Relaxed structures from a DFT study of an adlayer of atomic C on Ru(0001)

They can include metastable forms and reference structures, such as a clean host or a free molecule. Learned potentials proposed many of the starting structures, and made any amorphous part.

A slab (C8Ru64), relaxed in rev-vdW-DF2 with the first 32 atoms held:
72
Lattice="10.8425 0 0 -5.4212 9.3898 0 0 0 22.5" pbc="T T F"
Ru 0 1.565 6
Ru 2.711 1.565 6
Ru 5.421 1.565 6
Ru 8.132 1.565 6
Ru -1.355 3.912 6
Ru 1.355 3.912 6
Ru 4.066 3.912 6
Ru 6.777 3.912 6
Ru -2.711 6.26 6
Ru 0 6.26 6
Ru 2.711 6.26 6
Ru 5.421 6.26 6
Ru -4.066 8.607 6
Ru -1.355 8.607 6
Ru 1.355 8.607 6
Ru 4.066 8.607 6
Ru 1.355 0.783 8.138
Ru 4.066 0.783 8.138
Ru 6.777 0.783 8.138
Ru 9.487 0.783 8.138
Ru 0 3.13 8.138
Ru 2.711 3.13 8.138
Ru 5.421 3.13 8.138
Ru 8.132 3.13 8.138
Ru -1.355 5.477 8.138
Ru 1.355 5.477 8.138
Ru 4.066 5.477 8.138
Ru 6.777 5.477 8.138
Ru -2.711 7.825 8.138
Ru 0 7.825 8.138
Ru 2.711 7.825 8.138
Ru 5.421 7.825 8.138
Ru 0.003 1.568 10.245
Ru 8.129 1.568 10.246
Ru 1.35 3.908 10.231
Ru 6.779 3.905 10.232
Ru -1.355 8.624 10.25
Ru 4.069 8.601 10.223
Ru 2.723 1.559 10.274
Ru 5.409 1.556 10.28
Ru -1.35 3.911 10.268
Ru 4.07 3.924 10.252
Ru -2.716 6.263 10.263
Ru 0.006 6.261 10.267
Ru 2.711 6.267 10.258
Ru 5.423 6.272 10.262
Ru -4.063 8.612 10.282
Ru 1.357 8.617 10.282
Ru 1.299 0.822 12.38
Ru 6.843 0.819 12.387
Ru 9.488 0.845 12.369
Ru 0.032 3.115 12.373
Ru 8.107 3.122 12.372
Ru 2.668 3.193 12.445
Ru 5.462 3.19 12.448
Ru -1.356 5.491 12.371
Ru 1.349 5.47 12.405
Ru 4.068 5.55 12.376
Ru 6.798 5.465 12.404
Ru -2.732 7.782 12.498
Ru 0.028 7.786 12.493
Ru 2.703 7.853 12.518
Ru 5.431 7.859 12.527
Ru 4.066 0.785 12.577
C -1.344 3.924 13.438
C 2.514 1.618 13.538
C 5.628 1.614 13.538
C 4.071 4.103 13.5
C 4.065 8.763 13.548
C 1.415 6.901 13.602
C 6.703 6.896 13.598
C -1.352 8.464 13.583

A slab (C10Ru64), relaxed in rev-vdW-DF2 with the first 32 atoms held:
74
Lattice="10.8425 0 0 -5.4212 9.3898 0 0 0 22.5" pbc="T T F"
Ru 0 1.565 6
Ru 2.711 1.565 6
Ru 5.421 1.565 6
Ru 8.132 1.565 6
Ru -1.355 3.912 6
Ru 1.355 3.912 6
Ru 4.066 3.912 6
Ru 6.777 3.912 6
Ru -2.711 6.26 6
Ru 0 6.26 6
Ru 2.711 6.26 6
Ru 5.421 6.26 6
Ru -4.066 8.607 6
Ru -1.355 8.607 6
Ru 1.355 8.607 6
Ru 4.066 8.607 6
Ru 1.355 0.783 8.138
Ru 4.066 0.783 8.138
Ru 6.777 0.783 8.138
Ru 9.487 0.783 8.138
Ru 0 3.13 8.138
Ru 2.711 3.13 8.138
Ru 5.421 3.13 8.138
Ru 8.132 3.13 8.138
Ru -1.355 5.477 8.138
Ru 1.355 5.477 8.138
Ru 4.066 5.477 8.138
Ru 6.777 5.477 8.138
Ru -2.711 7.825 8.138
Ru 0 7.825 8.138
Ru 2.711 7.825 8.138
Ru 5.421 7.825 8.138
Ru -1.351 3.911 10.24
Ru 4.065 3.912 10.243
Ru 6.773 3.887 10.233
Ru -2.721 6.264 10.242
Ru 0 6.266 10.237
Ru 2.708 6.267 10.238
Ru 5.427 6.264 10.245
Ru -1.347 8.61 10.238
Ru 1.355 8.602 10.227
Ru 4.059 8.609 10.239
Ru -0.014 1.573 10.269
Ru 2.723 1.57 10.268
Ru 5.409 1.563 10.287
Ru 8.143 1.562 10.286
Ru 1.352 3.91 10.281
Ru -4.062 8.623 10.291
Ru -1.354 5.54 12.346
Ru 1.355 5.567 12.348
Ru 4.061 5.541 12.35
Ru 6.775 5.499 12.379
Ru 1.355 0.792 12.473
Ru 4.084 0.763 12.482
Ru 6.776 0.785 12.511
Ru 9.47 0.763 12.483
Ru 2.745 3.175 12.548
Ru 5.459 3.163 12.501
Ru 8.093 3.167 12.498
Ru -2.736 7.799 12.5
Ru -0.008 7.779 12.46
Ru 2.722 7.781 12.464
Ru 5.452 7.8 12.499
Ru -0.036 3.178 12.555
C 1.36 4.165 13.546
C -0.029 1.536 13.571
C 2.744 1.538 13.571
C 6.784 2.326 13.622
C -1.496 4.149 13.558
C 4.213 4.147 13.56
C 6.777 6.865 13.624
C -1.394 8.527 13.574
C 4.114 8.526 13.576
C 1.358 8.561 13.552

A slab (C10Ru64), relaxed in rev-vdW-DF2 with the first 32 atoms held:
74
Lattice="10.8425 0 0 -5.4212 9.3898 0 0 0 22.5" pbc="T T F"
Ru 0 1.565 6
Ru 2.711 1.565 6
Ru 5.421 1.565 6
Ru 8.132 1.565 6
Ru -1.355 3.912 6
Ru 1.355 3.912 6
Ru 4.066 3.912 6
Ru 6.777 3.912 6
Ru -2.711 6.26 6
Ru 0 6.26 6
Ru 2.711 6.26 6
Ru 5.421 6.26 6
Ru -4.066 8.607 6
Ru -1.355 8.607 6
Ru 1.355 8.607 6
Ru 4.066 8.607 6
Ru 1.355 0.783 8.138
Ru 4.066 0.783 8.138
Ru 6.777 0.783 8.138
Ru 9.487 0.783 8.138
Ru 0 3.13 8.138
Ru 2.711 3.13 8.138
Ru 5.421 3.13 8.138
Ru 8.132 3.13 8.138
Ru -1.355 5.477 8.138
Ru 1.355 5.477 8.138
Ru 4.066 5.477 8.138
Ru 6.777 5.477 8.138
Ru -2.711 7.825 8.138
Ru 0 7.825 8.138
Ru 2.711 7.825 8.138
Ru 5.421 7.825 8.138
Ru 8.136 1.56 10.249
Ru -1.347 3.909 10.24
Ru 4.065 3.911 10.243
Ru 6.773 3.899 10.225
Ru -2.721 6.268 10.245
Ru 5.429 6.269 10.25
Ru -1.357 8.621 10.219
Ru 1.357 8.599 10.222
Ru 4.068 8.62 10.22
Ru -0.015 1.576 10.276
Ru 2.724 1.574 10.274
Ru 5.416 1.563 10.253
Ru 1.35 3.904 10.267
Ru 0.01 6.263 10.255
Ru 2.699 6.267 10.256
Ru -4.064 8.62 10.295
Ru -1.386 5.528 12.344
Ru 4.091 5.528 12.347
Ru 6.777 0.804 12.398
Ru 6.777 5.504 12.405
Ru 1.357 0.784 12.483
Ru 4.123 0.762 12.464
Ru 9.429 0.765 12.466
Ru 5.482 3.148 12.481
Ru 2.769 3.166 12.547
Ru 8.074 3.153 12.472
Ru 1.356 5.555 12.481
Ru -2.729 7.801 12.498
Ru 0.009 7.833 12.491
Ru 2.7 7.834 12.497
Ru 5.442 7.808 12.502
Ru -0.057 3.168 12.552
C -0.039 1.508 13.546
C 2.757 1.508 13.549
C 1.362 4.021 13.549
C 6.787 2.199 13.62
C -1.55 4.147 13.551
C 4.274 4.15 13.553
C 6.77 6.892 13.629
C 1.357 7.099 13.634
C -1.37 8.546 13.578
C 4.084 8.553 13.578

A slab (C10Ru64), relaxed in rev-vdW-DF2 with the first 32 atoms held:
74
Lattice="10.8425 0 0 -5.4212 9.3898 0 0 0 22.5" pbc="T T F"
Ru 0 1.565 6
Ru 2.711 1.565 6
Ru 5.421 1.565 6
Ru 8.132 1.565 6
Ru -1.355 3.912 6
Ru 1.355 3.912 6
Ru 4.066 3.912 6
Ru 6.777 3.912 6
Ru -2.711 6.26 6
Ru 0 6.26 6
Ru 2.711 6.26 6
Ru 5.421 6.26 6
Ru -4.066 8.607 6
Ru -1.355 8.607 6
Ru 1.355 8.607 6
Ru 4.066 8.607 6
Ru 1.355 0.783 8.138
Ru 4.066 0.783 8.138
Ru 6.777 0.783 8.138
Ru 9.487 0.783 8.138
Ru 0 3.13 8.138
Ru 2.711 3.13 8.138
Ru 5.421 3.13 8.138
Ru 8.132 3.13 8.138
Ru -1.355 5.477 8.138
Ru 1.355 5.477 8.138
Ru 4.066 5.477 8.138
Ru 6.777 5.477 8.138
Ru -2.711 7.825 8.138
Ru 0 7.825 8.138
Ru 2.711 7.825 8.138
Ru 5.421 7.825 8.138
Ru 8.139 1.552 10.246
Ru -1.352 3.917 10.242
Ru 1.353 3.906 10.249
Ru 6.769 3.899 10.233
Ru -2.735 6.268 10.242
Ru -1.35 8.619 10.231
Ru 4.068 8.619 10.22
Ru -0.014 1.577 10.268
Ru 2.714 1.563 10.277
Ru 5.407 1.554 10.263
Ru 4.066 3.915 10.25
Ru 0.01 6.265 10.268
Ru 2.702 6.269 10.259
Ru 5.432 6.267 10.25
Ru -4.062 8.613 10.268
Ru 1.362 8.615 10.286
Ru -1.383 5.527 12.335
Ru 1.301 0.8 12.383
Ru 5.45 3.176 12.443
Ru 8.106 3.174 12.425
Ru 4.082 5.527 12.354
Ru 6.771 5.466 12.423
Ru 6.793 0.787 12.473
Ru 9.532 0.789 12.481
Ru -0.028 3.123 12.465
Ru 2.72 3.156 12.533
Ru 1.345 5.535 12.497
Ru -2.746 7.785 12.49
Ru -0.003 7.807 12.512
Ru 2.743 7.821 12.522
Ru 5.467 7.814 12.507
Ru 4.047 0.763 12.551
C 8.157 1.619 13.54
C -1.419 4.107 13.505
C 4.175 4.14 13.548
C 2.511 1.495 13.584
C 5.478 1.614 13.557
C 1.278 3.969 13.563
C 6.762 6.857 13.64
C 1.39 7.099 13.625
C -1.397 8.455 13.609
C 4.16 8.593 13.595

A slab (C10Ru64), relaxed in rev-vdW-DF2 with the first 32 atoms held:
74
Lattice="10.8425 0 0 -5.4212 9.3898 0 0 0 22.5" pbc="T T F"
Ru 0 1.565 6
Ru 2.711 1.565 6
Ru 5.421 1.565 6
Ru 8.132 1.565 6
Ru -1.355 3.912 6
Ru 1.355 3.912 6
Ru 4.066 3.912 6
Ru 6.777 3.912 6
Ru -2.711 6.26 6
Ru 0 6.26 6
Ru 2.711 6.26 6
Ru 5.421 6.26 6
Ru -4.066 8.607 6
Ru -1.355 8.607 6
Ru 1.355 8.607 6
Ru 4.066 8.607 6
Ru 1.355 0.783 8.138
Ru 4.066 0.783 8.138
Ru 6.777 0.783 8.138
Ru 9.487 0.783 8.138
Ru 0 3.13 8.138
Ru 2.711 3.13 8.138
Ru 5.421 3.13 8.138
Ru 8.132 3.13 8.138
Ru -1.355 5.477 8.138
Ru 1.355 5.477 8.138
Ru 4.066 5.477 8.138
Ru 6.777 5.477 8.138
Ru -2.711 7.825 8.138
Ru 0 7.825 8.138
Ru 2.711 7.825 8.138
Ru 5.421 7.825 8.138
Ru -1.349 8.627 10.223
Ru 4.073 8.627 10.223
Ru -0.02 1.57 10.255
Ru 2.713 1.559 10.262
Ru 5.401 1.57 10.255
Ru 8.135 1.559 10.262
Ru -1.357 3.912 10.261
Ru 1.352 3.898 10.25
Ru 4.064 3.912 10.261
Ru 6.773 3.898 10.25
Ru -2.721 6.266 10.254
Ru 0.008 6.264 10.265
Ru 2.7 6.266 10.254
Ru 5.429 6.264 10.265
Ru -4.057 8.606 10.266
Ru 1.364 8.606 10.266
Ru -1.357 5.52 12.347
Ru 4.064 5.519 12.347
Ru 1.296 0.787 12.368
Ru 6.717 0.787 12.368
Ru 4.096 0.778 12.488
Ru 9.517 0.778 12.488
Ru -0.016 3.104 12.458
Ru 2.715 3.124 12.518
Ru 5.405 3.104 12.458
Ru 8.136 3.124 12.518
Ru 1.339 5.514 12.508
Ru 6.761 5.514 12.508
Ru -2.693 7.813 12.511
Ru 0.023 7.824 12.504
Ru 2.728 7.813 12.511
Ru 5.445 7.824 12.503
C 2.573 1.446 13.533
C 7.994 1.446 13.533
C -1.324 4.112 13.526
C 4.097 4.112 13.526
C 1.282 3.947 13.574
C 6.703 3.947 13.574
C -4.031 7.07 13.632
C 1.39 7.07 13.632
C -1.301 8.588 13.598
C 4.12 8.588 13.598

A slab (C12Ru64), relaxed in rev-vdW-DF2 with the first 32 atoms held:
76
Lattice="10.8425 0 0 -5.4212 9.3898 0 0 0 22.5" pbc="T T F"
Ru 0 1.565 6
Ru 2.711 1.565 6
Ru 5.421 1.565 6
Ru 8.132 1.565 6
Ru -1.355 3.912 6
Ru 1.355 3.912 6
Ru 4.066 3.912 6
Ru 6.777 3.912 6
Ru -2.711 6.26 6
Ru 0 6.26 6
Ru 2.711 6.26 6
Ru 5.421 6.26 6
Ru -4.066 8.607 6
Ru -1.355 8.607 6
Ru 1.355 8.607 6
Ru 4.066 8.607 6
Ru 1.355 0.783 8.138
Ru 4.066 0.783 8.138
Ru 6.777 0.783 8.138
Ru 9.487 0.783 8.138
Ru 0 3.13 8.138
Ru 2.711 3.13 8.138
Ru 5.421 3.13 8.138
Ru 8.132 3.13 8.138
Ru -1.355 5.477 8.138
Ru 1.355 5.477 8.138
Ru 4.066 5.477 8.138
Ru 6.777 5.477 8.138
Ru -2.711 7.825 8.138
Ru 0 7.825 8.138
Ru 2.711 7.825 8.138
Ru 5.421 7.825 8.138
Ru -2.723 6.266 10.248
Ru 0.01 6.266 10.249
Ru 2.698 6.266 10.248
Ru 5.431 6.266 10.249
Ru -1.357 8.627 10.208
Ru 4.064 8.626 10.208
Ru -0.015 1.561 10.275
Ru 2.722 1.558 10.276
Ru 5.406 1.561 10.275
Ru 8.144 1.558 10.275
Ru -1.354 3.913 10.275
Ru 1.349 3.903 10.258
Ru 4.067 3.913 10.275
Ru 6.77 3.903 10.258
Ru -4.066 8.613 10.253
Ru 1.355 8.613 10.253
Ru -1.356 5.528 12.356
Ru 4.065 5.528 12.355
Ru 4.067 0.724 12.533
Ru 9.489 0.724 12.533
Ru 1.356 0.752 12.476
Ru 6.777 0.752 12.477
Ru -0.006 3.149 12.54
Ru 2.718 3.148 12.538
Ru 5.415 3.149 12.54
Ru 8.139 3.148 12.538
Ru 1.356 5.547 12.494
Ru 6.777 5.548 12.493
Ru -2.707 7.797 12.483
Ru -0.001 7.797 12.484
Ru 2.715 7.797 12.483
Ru 5.421 7.798 12.484
C 0.048 1.536 13.594
C 2.67 1.534 13.591
C 5.47 1.536 13.595
C 8.092 1.534 13.591
C 1.36 4.067 13.603
C 6.781 4.067 13.602
C -1.352 4.179 13.584
C 4.069 4.179 13.584
C -4.066 7.138 13.649
C 1.355 7.14 13.648
C -1.355 8.408 13.644
C 4.067 8.408 13.644

A slab (C12Ru64), relaxed in rev-vdW-DF2 with the first 32 atoms held:
76
Lattice="10.8425 0 0 -5.4212 9.3898 0 0 0 22.5" pbc="T T F"
Ru 0 1.565 6
Ru 2.711 1.565 6
Ru 5.421 1.565 6
Ru 8.132 1.565 6
Ru -1.355 3.912 6
Ru 1.355 3.912 6
Ru 4.066 3.912 6
Ru 6.777 3.912 6
Ru -2.711 6.26 6
Ru 0 6.26 6
Ru 2.711 6.26 6
Ru 5.421 6.26 6
Ru -4.066 8.607 6
Ru -1.355 8.607 6
Ru 1.355 8.607 6
Ru 4.066 8.607 6
Ru 1.355 0.783 8.138
Ru 4.066 0.783 8.138
Ru 6.777 0.783 8.138
Ru 9.487 0.783 8.138
Ru 0 3.13 8.138
Ru 2.711 3.13 8.138
Ru 5.421 3.13 8.138
Ru 8.132 3.13 8.138
Ru -1.355 5.477 8.138
Ru 1.355 5.477 8.138
Ru 4.066 5.477 8.138
Ru 6.777 5.477 8.138
Ru -2.711 7.825 8.138
Ru 0 7.825 8.138
Ru 2.711 7.825 8.138
Ru 5.421 7.825 8.138
Ru 5.422 1.569 10.249
Ru 8.13 1.571 10.25
Ru -1.353 3.916 10.231
Ru 4.061 3.915 10.232
Ru 6.775 3.891 10.208
Ru -2.715 6.258 10.245
Ru 5.42 6.26 10.247
Ru -1.349 8.604 10.24
Ru 1.351 8.601 10.228
Ru 4.057 8.602 10.239
Ru -0.009 1.573 10.259
Ru 2.717 1.573 10.258
Ru 1.353 3.915 10.317
Ru 0.002 6.266 10.28
Ru 2.703 6.265 10.282
Ru -4.066 8.615 10.276
Ru 4.08 0.778 12.441
Ru 9.47 0.776 12.446
Ru 6.776 5.486 12.38
Ru 1.355 0.763 12.471
Ru 6.775 0.817 12.489
Ru 2.769 3.116 12.549
Ru 5.478 3.142 12.488
Ru 8.071 3.143 12.488
Ru -1.41 5.496 12.46
Ru 4.122 5.498 12.457
Ru -2.75 7.811 12.499
Ru 5.468 7.812 12.494
Ru -0.019 7.869 12.51
Ru 2.726 7.869 12.509
Ru -0.056 3.118 12.552
Ru 1.354 5.508 12.609
C -0.02 1.458 13.593
C 2.729 1.454 13.595
C 1.36 3.869 13.584
C -1.514 3.968 13.596
C 4.231 3.967 13.599
C -0.118 6.268 13.598
C 2.832 6.268 13.596
C 6.774 6.828 13.634
C -1.495 8.631 13.605
C 4.21 8.628 13.599
C 1.355 8.721 13.618
C 6.781 2.33 13.669

A slab (C12Ru64), relaxed in rev-vdW-DF2 with the first 32 atoms held:
76
Lattice="10.8425 0 0 -5.4212 9.3898 0 0 0 22.5" pbc="T T F"
Ru 0 1.565 6
Ru 2.711 1.565 6
Ru 5.421 1.565 6
Ru 8.132 1.565 6
Ru -1.355 3.912 6
Ru 1.355 3.912 6
Ru 4.066 3.912 6
Ru 6.777 3.912 6
Ru -2.711 6.26 6
Ru 0 6.26 6
Ru 2.711 6.26 6
Ru 5.421 6.26 6
Ru -4.066 8.607 6
Ru -1.355 8.607 6
Ru 1.355 8.607 6
Ru 4.066 8.607 6
Ru 1.355 0.783 8.138
Ru 4.066 0.783 8.138
Ru 6.777 0.783 8.138
Ru 9.487 0.783 8.138
Ru 0 3.13 8.138
Ru 2.711 3.13 8.138
Ru 5.421 3.13 8.138
Ru 8.132 3.13 8.138
Ru -1.355 5.477 8.138
Ru 1.355 5.477 8.138
Ru 4.066 5.477 8.138
Ru 6.777 5.477 8.138
Ru -2.711 7.825 8.138
Ru 0 7.825 8.138
Ru 2.711 7.825 8.138
Ru 5.421 7.825 8.138
Ru 0.001 1.54 10.243
Ru 8.116 1.564 10.235
Ru -1.356 3.914 10.227
Ru 4.064 3.903 10.245
Ru 6.77 3.901 10.233
Ru -2.731 6.274 10.241
Ru 1.348 8.62 10.245
Ru 2.728 1.573 10.253
Ru 5.429 1.57 10.305
Ru 1.363 3.913 10.255
Ru 0.003 6.264 10.254
Ru 2.711 6.264 10.256
Ru 5.419 6.264 10.263
Ru -4.082 8.6 10.259
Ru -1.342 8.625 10.254
Ru 4.067 8.603 10.265
Ru -0.063 3.12 12.332
Ru -1.399 5.428 12.329
Ru 8.191 3.163 12.434
Ru 1.31 0.767 12.486
Ru 9.543 0.802 12.483
Ru 2.675 3.139 12.502
Ru 1.346 5.473 12.472
Ru 4.037 5.514 12.491
Ru 6.822 5.516 12.487
Ru -2.742 7.792 12.487
Ru -0.006 7.788 12.503
Ru 2.724 7.783 12.492
Ru 4.051 0.771 12.551
Ru 6.832 0.771 12.568
Ru 5.439 3.182 12.566
Ru 5.407 7.822 12.701
C 1.128 3.879 13.535
C -0.147 6.073 13.534
C 2.583 1.529 13.602
C 5.447 1.577 13.598
C 8.305 1.645 13.594
C 4.015 4.013 13.597
C 6.933 4.016 13.591
C -1.445 8.508 13.605
C 1.419 8.51 13.607
C -0.013 0.104 13.716
C -3.987 6.982 13.707
C 3.945 6.972 13.719

A slab (C12Ru64), relaxed in rev-vdW-DF2 with the first 32 atoms held:
76
Lattice="10.8425 0 0 -5.4212 9.3898 0 0 0 22.5" pbc="T T F"
Ru 0 1.565 6
Ru 2.711 1.565 6
Ru 5.421 1.565 6
Ru 8.132 1.565 6
Ru -1.355 3.912 6
Ru 1.355 3.912 6
Ru 4.066 3.912 6
Ru 6.777 3.912 6
Ru -2.711 6.26 6
Ru 0 6.26 6
Ru 2.711 6.26 6
Ru 5.421 6.26 6
Ru -4.066 8.607 6
Ru -1.355 8.607 6
Ru 1.355 8.607 6
Ru 4.066 8.607 6
Ru 1.355 0.783 8.138
Ru 4.066 0.783 8.138
Ru 6.777 0.783 8.138
Ru 9.487 0.783 8.138
Ru 0 3.13 8.138
Ru 2.711 3.13 8.138
Ru 5.421 3.13 8.138
Ru 8.132 3.13 8.138
Ru -1.355 5.477 8.138
Ru 1.355 5.477 8.138
Ru 4.066 5.477 8.138
Ru 6.777 5.477 8.138
Ru -2.711 7.825 8.138
Ru 0 7.825 8.138
Ru 2.711 7.825 8.138
Ru 5.421 7.825 8.138
Ru -1.355 3.919 10.236
Ru 6.774 3.918 10.235
Ru -0.008 6.271 10.223
Ru 5.426 6.272 10.223
Ru 0.001 1.566 10.253
Ru 2.704 1.572 10.255
Ru 5.418 1.563 10.254
Ru 8.128 1.562 10.276
Ru 1.358 3.91 10.272
Ru 4.063 3.91 10.272
Ru -2.711 6.266 10.272
Ru 2.711 6.261 10.255
Ru -4.066 8.606 10.276
Ru -1.359 8.604 10.277
Ru 1.357 8.604 10.254
Ru 4.061 8.601 10.253
Ru 8.132 3.108 12.447
Ru 1.356 0.795 12.533
Ru 4.064 0.796 12.537
Ru 6.814 0.798 12.481
Ru 9.453 0.798 12.48
Ru -0.003 3.147 12.453
Ru 5.427 3.146 12.459
Ru 2.709 3.175 12.531
Ru -1.38 5.483 12.454
Ru 1.358 5.457 12.495
Ru 4.067 5.457 12.493
Ru 6.804 5.484 12.452
Ru -2.708 7.777 12.492
Ru 0.021 7.8 12.516
Ru 2.712 7.801 12.474
Ru 5.405 7.8 12.515
C -0.076 1.631 13.586
C 5.502 1.633 13.587
C 2.71 1.706 13.643
C -1.381 3.903 13.563
C 6.804 3.91 13.565
C -0.008 6.16 13.604
C 5.429 6.159 13.604
C -4.027 8.563 13.598
C -1.388 8.566 13.598
C 1.437 8.649 13.595
C 3.991 8.644 13.593
C 2.71 4.795 13.65

A slab (C14Ru64), relaxed in rev-vdW-DF2 with the first 32 atoms held:
78
Lattice="10.8425 0 0 -5.4212 9.3898 0 0 0 22.5" pbc="T T F"
Ru 0 1.565 6
Ru 2.711 1.565 6
Ru 5.421 1.565 6
Ru 8.132 1.565 6
Ru -1.355 3.912 6
Ru 1.355 3.912 6
Ru 4.066 3.912 6
Ru 6.777 3.912 6
Ru -2.711 6.26 6
Ru 0 6.26 6
Ru 2.711 6.26 6
Ru 5.421 6.26 6
Ru -4.066 8.607 6
Ru -1.355 8.607 6
Ru 1.355 8.607 6
Ru 4.066 8.607 6
Ru 1.355 0.783 8.138
Ru 4.066 0.783 8.138
Ru 6.777 0.783 8.138
Ru 9.487 0.783 8.138
Ru 0 3.13 8.138
Ru 2.711 3.13 8.138
Ru 5.421 3.13 8.138
Ru 8.132 3.13 8.138
Ru -1.355 5.477 8.138
Ru 1.355 5.477 8.138
Ru 4.066 5.477 8.138
Ru 6.777 5.477 8.138
Ru -2.711 7.825 8.138
Ru 0 7.825 8.138
Ru 2.711 7.825 8.138
Ru 5.421 7.825 8.138
Ru 2.706 1.561 10.228
Ru -0.006 6.263 10.228
Ru 5.423 6.266 10.228
Ru 0.002 1.565 10.264
Ru 5.415 1.564 10.262
Ru 8.129 1.566 10.291
Ru -1.355 3.916 10.262
Ru 1.356 3.914 10.251
Ru 4.062 3.914 10.251
Ru 6.774 3.918 10.262
Ru -2.712 6.266 10.263
Ru 2.709 6.258 10.251
Ru -4.064 8.606 10.262
Ru -1.361 8.606 10.263
Ru 1.352 8.605 10.262
Ru 4.067 8.605 10.264
Ru 1.373 0.8 12.507
Ru 4.046 0.802 12.512
Ru 0.032 3.148 12.477
Ru 5.391 3.147 12.482
Ru 2.71 3.158 12.503
Ru -1.331 5.484 12.506
Ru 1.38 5.463 12.503
Ru 4.041 5.463 12.503
Ru 6.75 5.485 12.512
Ru -2.711 7.825 12.549
Ru 0.007 7.8 12.506
Ru 2.71 7.788 12.477
Ru 5.414 7.801 12.507
Ru 6.757 0.771 12.557
Ru 9.508 0.77 12.559
Ru 8.132 3.153 12.557
C 8.135 1.563 13.632
C 0.021 1.654 13.631
C 5.403 1.653 13.63
C -1.27 3.885 13.627
C 6.691 3.884 13.629
C -2.71 6.22 13.629
C 1.421 8.546 13.627
C 3.999 8.544 13.631
C -4.102 8.628 13.631
C -1.321 8.626 13.629
C 2.708 1.713 13.662
C 2.712 4.694 13.672
C 0.128 6.186 13.659
C 5.291 6.188 13.662

A slab (C14Ru64), relaxed in rev-vdW-DF2 with the first 32 atoms held:
78
Lattice="10.8425 0 0 -5.4212 9.3898 0 0 0 22.5" pbc="T T F"
Ru 0 1.565 6
Ru 2.711 1.565 6
Ru 5.421 1.565 6
Ru 8.132 1.565 6
Ru -1.355 3.912 6
Ru 1.355 3.912 6
Ru 4.066 3.912 6
Ru 6.777 3.912 6
Ru -2.711 6.26 6
Ru 0 6.26 6
Ru 2.711 6.26 6
Ru 5.421 6.26 6
Ru -4.066 8.607 6
Ru -1.355 8.607 6
Ru 1.355 8.607 6
Ru 4.066 8.607 6
Ru 1.355 0.783 8.138
Ru 4.066 0.783 8.138
Ru 6.777 0.783 8.138
Ru 9.487 0.783 8.138
Ru 0 3.13 8.138
Ru 2.711 3.13 8.138
Ru 5.421 3.13 8.138
Ru 8.132 3.13 8.138
Ru -1.355 5.477 8.138
Ru 1.355 5.477 8.138
Ru 4.066 5.477 8.138
Ru 6.777 5.477 8.138
Ru -2.711 7.825 8.138
Ru 0 7.825 8.138
Ru 2.711 7.825 8.138
Ru 5.421 7.825 8.138
Ru 2.716 1.57 10.248
Ru 5.411 1.569 10.247
Ru 4.065 3.909 10.239
Ru 2.715 6.259 10.239
Ru 5.414 6.258 10.239
Ru -0.008 1.564 10.266
Ru 8.137 1.564 10.266
Ru -1.359 3.923 10.287
Ru 1.358 3.913 10.252
Ru 6.772 3.916 10.252
Ru -2.7 6.264 10.285
Ru -0.015 6.264 10.284
Ru -4.066 8.609 10.255
Ru -1.356 8.6 10.27
Ru 1.352 8.607 10.257
Ru 4.065 8.614 10.261
Ru 9.487 0.734 12.498
Ru 1.363 0.791 12.507
Ru 4.063 0.791 12.514
Ru 6.767 0.79 12.509
Ru 2.754 3.154 12.477
Ru 5.38 3.151 12.471
Ru 4.063 5.437 12.451
Ru 1.38 5.48 12.503
Ru 6.75 5.485 12.509
Ru 2.756 7.836 12.477
Ru 5.381 7.835 12.479
Ru 0.016 3.124 12.558
Ru 8.119 3.124 12.563
Ru -1.355 5.482 12.605
Ru -2.726 7.835 12.571
Ru 0.016 7.834 12.571
C -0.057 1.501 13.639
C 8.191 1.499 13.638
C 2.718 1.654 13.63
C 5.412 1.653 13.627
C 1.441 3.897 13.628
C 6.689 3.896 13.623
C 2.802 6.29 13.597
C 5.321 6.288 13.599
C -4.188 8.597 13.628
C 1.48 8.597 13.626
C -1.353 3.875 13.685
C -2.753 6.255 13.686
C 0.044 6.255 13.687
C -1.355 8.616 13.671

A slab (C14Ru64), relaxed in rev-vdW-DF2 with the first 32 atoms held:
78
Lattice="10.8425 0 0 -5.4212 9.3898 0 0 0 22.5" pbc="T T F"
Ru 0 1.565 6
Ru 2.711 1.565 6
Ru 5.421 1.565 6
Ru 8.132 1.565 6
Ru -1.355 3.912 6
Ru 1.355 3.912 6
Ru 4.066 3.912 6
Ru 6.777 3.912 6
Ru -2.711 6.26 6
Ru 0 6.26 6
Ru 2.711 6.26 6
Ru 5.421 6.26 6
Ru -4.066 8.607 6
Ru -1.355 8.607 6
Ru 1.355 8.607 6
Ru 4.066 8.607 6
Ru 1.355 0.783 8.138
Ru 4.066 0.783 8.138
Ru 6.777 0.783 8.138
Ru 9.487 0.783 8.138
Ru 0 3.13 8.138
Ru 2.711 3.13 8.138
Ru 5.421 3.13 8.138
Ru 8.132 3.13 8.138
Ru -1.355 5.477 8.138
Ru 1.355 5.477 8.138
Ru 4.066 5.477 8.138
Ru 6.777 5.477 8.138
Ru -2.711 7.825 8.138
Ru 0 7.825 8.138
Ru 2.711 7.825 8.138
Ru 5.421 7.825 8.138
Ru 2.711 6.261 10.244
Ru 5.42 6.257 10.226
Ru -4.07 8.609 10.247
Ru 4.062 8.611 10.227
Ru 0.004 1.573 10.265
Ru 2.712 1.563 10.271
Ru 5.413 1.563 10.258
Ru 8.128 1.568 10.251
Ru -1.348 3.918 10.298
Ru 1.351 3.916 10.291
Ru 4.065 3.91 10.253
Ru 6.772 3.911 10.25
Ru -2.702 6.263 10.264
Ru 0 6.259 10.292
Ru -1.359 8.612 10.27
Ru 1.353 8.606 10.255
Ru 9.479 0.725 12.449
Ru 5.371 7.792 12.371
Ru 1.337 0.747 12.529
Ru 6.777 0.782 12.505
Ru 5.418 3.135 12.51
Ru 4.122 5.51 12.453
Ru 6.724 5.501 12.451
Ru -2.754 7.83 12.525
Ru 2.77 7.86 12.458
Ru 4.065 0.782 12.553
Ru 0.004 3.115 12.592
Ru 2.726 3.133 12.562
Ru 8.122 3.125 12.564
Ru -1.364 5.486 12.595
Ru 1.397 5.502 12.579
Ru 0.008 7.837 12.567
C -0.082 1.475 13.638
C 8.202 1.508 13.62
C 4.098 4.026 13.633
C 6.762 4.006 13.621
C -2.824 6.238 13.635
C 2.868 6.353 13.605
C -4.316 8.466 13.615
C 1.467 8.583 13.63
C 2.666 1.552 13.655
C 5.439 1.576 13.667
C -1.365 3.904 13.703
C 1.364 3.932 13.685
C 0.023 6.258 13.69
C -1.393 8.576 13.656
